Relaxed crystal structures

MnVF5 (C2/c), relaxed in r2SCAN:
{"group": "C2/c", "cell": {"a": 8.695, "b": 6.269, "c": 7.519, "beta": 116.04}, "sites": [["V", "4a", 0, 0, 0], ["Mn", "4e", 0, 0.538, 0.25], ["F", "4e", 0, 0.8913, 0.25], ["F", "8f", 0.2412, 0.0337, 0.1309], ["F", "8f", -0.0212, 0.2994, 0.0393]]}

AgMnF5 (C2/c), relaxed in r2SCAN:
{"group": "C2/c", "cell": {"a": 8.858, "b": 6.581, "c": 7.569, "beta": 115.26}, "sites": [["Mn", "4a", 0, 0, 0], ["Ag", "4e", 0, 0.5213, 0.25], ["F", "4e", 0, 0.9741, 0.25], ["F", "8f", 0.2253, 0.0177, 0.1137], ["F", "8f", -0.013, 0.2751, 0.0096]]}

AgCrF5 (C2/c), relaxed in r2SCAN:
{"group": "C2/c", "cell": {"a": 7.301, "b": 7.579, "c": 7.379, "beta": 114.83}, "sites": [["Cr", "4a", 0, 0, 0], ["Ag", "4b", 0, 0.5, 0], ["F", "4e", 0, 0.0695, 0.25], ["F", "8f", 0.2786, -0.0448, 0.1268], ["F", "8f", 0.0494, 0.2308, -0.0455]]}

AgCrF5 (C2/c), relaxed in r2SCAN:
{"group": "C2/c", "cell": {"a": 12.443, "b": 5.078, "c": 7.146, "beta": 119.32}, "sites": [["Cr", "4a", 0, 0, 0], ["Ag", "4c", 0.25, 0.25, 0], ["F", "4e", 0, 0.1355, 0.25], ["F", "8f", 0.1595, -0.1389, 0.1664], ["F", "8f", 0.0759, 0.306, -0.0194]]}

CuMnF5 (C2/c), relaxed in r2SCAN:
{"group": "C2/c", "cell": {"a": 12.123, "b": 4.977, "c": 7.012, "beta": 119.39}, "sites": [["Mn", "4a", 0, 0, 0], ["Cu", "4c", 0.25, 0.25, 0], ["F", "4e", 0, 0.1611, 0.25], ["F", "8f", 0.1707, -0.1603, 0.2041], ["F", "8f", 0.0867, 0.2891, -0.0208]]}

AgMnF5 (C2/c), relaxed in r2SCAN:
{"group": "C2/c", "cell": {"a": 12.733, "b": 5.048, "c": 6.987, "beta": 114.67}, "sites": [["Mn", "4a", 0, 0, 0], ["Ag", "4c", 0.25, 0.25, 0], ["F", "4e", 0, 0.1368, 0.25], ["F", "8f", 0.1446, -0.1283, 0.1426], ["F", "8f", 0.0644, 0.3, -0.032]]}
